Relaxed structures: I41/amd BaCu2O2(001) on Fd-3m Si(100)

1 cell of BaCu2O2(001) on 2 of Si(100), with [010] along [001]; the film is strained by −4.6% and −4.6% in the plane and +4.3% along its normal. The learned potential PET-MAD placed the film on the substrate, for up to three pairs of terminations. DFT then relaxed up to 6 Å on each side of the interface, with the rest of the substrate held and the rest of the film rigid, and the same atoms of each slab alone.

The interface (8 Ba, 16 Cu, 4 H, 16 O and 34 Si atoms), relaxed in r2SCAN+rVV10:
78
Lattice="3.8403 3.8403 0 -3.8403 3.8403 0 0 0 56" pbc="T T F"
H -1.918 5.5 6.501
H 1.923 5.5 6.501
H -1.926 3.691 7.651
H 1.915 3.691 7.651
Si -1.921 2.223 7.874
Si 1.92 2.223 7.874
Si -0.001 1.895 9.165
Si -0.001 5.736 9.165
Si 0 3.818 10.522
Si 0 7.658 10.522
Si -1.921 3.842 11.878
Si 1.92 3.842 11.878
Si -1.92 1.92 13.233
Si 1.92 1.92 13.233
Si 0 1.92 14.59
Si 0 5.76 14.59
Si 0 0 15.948
Si 0 3.84 15.948
Si -1.92 3.84 17.306
Si 1.92 3.84 17.306
Si -1.92 1.92 18.664
Si 1.92 1.92 18.664
Si 0 1.92 20.021
Si 0 5.76 20.021
Si 0 0 21.379
Si 0 3.84 21.379
Si -1.92 3.84 22.737
Si 1.92 3.84 22.737
Si -1.92 1.92 24.095
Si 1.92 1.92 24.095
Si -0.005 1.94 25.422
Si 0.002 5.745 25.482
Si -0.015 0.046 26.763
Si -0.004 3.796 26.845
Si -1.987 3.785 28.19
Si 1.97 3.755 28.219
Cu -0.007 3.421 29.432
Si 1.21 5.659 29.419
Si -1.213 5.633 29.477
O 1.579 5.837 31.016
Ba 0.001 0.52 31.057
O -1.512 5.749 31.144
Cu -0.082 4.281 31.647
Cu 1.473 2.786 32.637
O 0.301 3.918 33.545
O 0.047 0.323 33.65
Ba -1.893 2.284 33.592
Cu 1.035 1.27 34.871
Cu 2.943 3.174 34.871
O 2.021 2.191 36.106
Ba 0.101 4.112 36.18
O -1.818 2.192 36.256
Cu -0.858 1.232 37.488
Cu -2.778 3.153 37.487
O 0.102 0.272 38.72
Ba 2.019 2.193 38.794
O 0.098 4.114 38.869
Cu -0.86 3.151 40.101
Cu 1.061 5.074 40.099
O -1.819 2.191 41.334
Ba 0.101 0.272 41.408
O 2.022 2.192 41.484
Cu 1.062 3.153 42.715
Cu -0.858 5.072 42.716
O 0.102 4.112 43.948
Ba -1.821 2.193 44.023
O 0.098 0.274 44.097
Cu 1.044 1.219 45.379
Cu 2.987 3.161 45.365
O -1.776 2.241 46.542
O 2.022 2.194 46.606
Ba 0.109 4.124 46.697
Cu -0.79 1.193 47.675
Cu -2.827 3.228 47.673
O 0.073 0.251 48.966
Cu 1.39 5.406 49.339
O 0.109 4.119 49.389
Ba 1.935 2.108 49.502

The strained slab of I41/amd BaCu2O2(001) alone (8 Ba, 16 Cu and 16 O atoms), relaxed in r2SCAN+rVV10:
40
Lattice="3.8403 3.8403 0 -3.8403 3.8403 0 0 0 32" pbc="T T F"
Ba 3.58 4.093 6.641
O -1.535 2.317 6.792
Cu -1.213 4.073 6.834
O -1.709 5.872 7.157
Cu 1.055 2.979 8.337
Cu -0.999 5.244 8.897
O 0.06 0.264 9.546
Ba -1.86 2.184 9.467
O 0.215 3.997 9.593
Cu 1.046 1.226 10.781
Cu 2.949 3.129 10.794
O 1.986 2.183 12.057
Ba 0.065 4.104 12.131
O -1.854 2.184 12.207
Cu -0.893 1.224 13.44
Cu -2.814 3.145 13.438
O 0.066 0.264 14.671
Ba 1.984 2.185 14.746
O 0.063 4.107 14.82
Cu -0.895 3.143 16.052
Cu 1.025 5.066 16.051
O -1.855 2.183 17.285
Ba 0.065 0.264 17.359
O 1.987 2.184 17.435
Cu 1.027 3.145 18.666
Cu -0.893 5.064 18.668
O 0.066 4.104 19.899
O 0.063 0.266 20.048
Ba -1.857 2.185 19.974
Cu 1.009 1.212 21.33
Cu 2.952 3.153 21.316
O -1.812 2.233 22.493
O 1.986 2.186 22.558
Ba 0.073 4.117 22.648
Cu -0.825 1.185 23.626
Cu -2.863 3.22 23.624
O 0.038 0.244 24.918
O 0.073 4.111 25.34
Cu 1.354 5.398 25.29
Ba 1.9 2.101 25.453
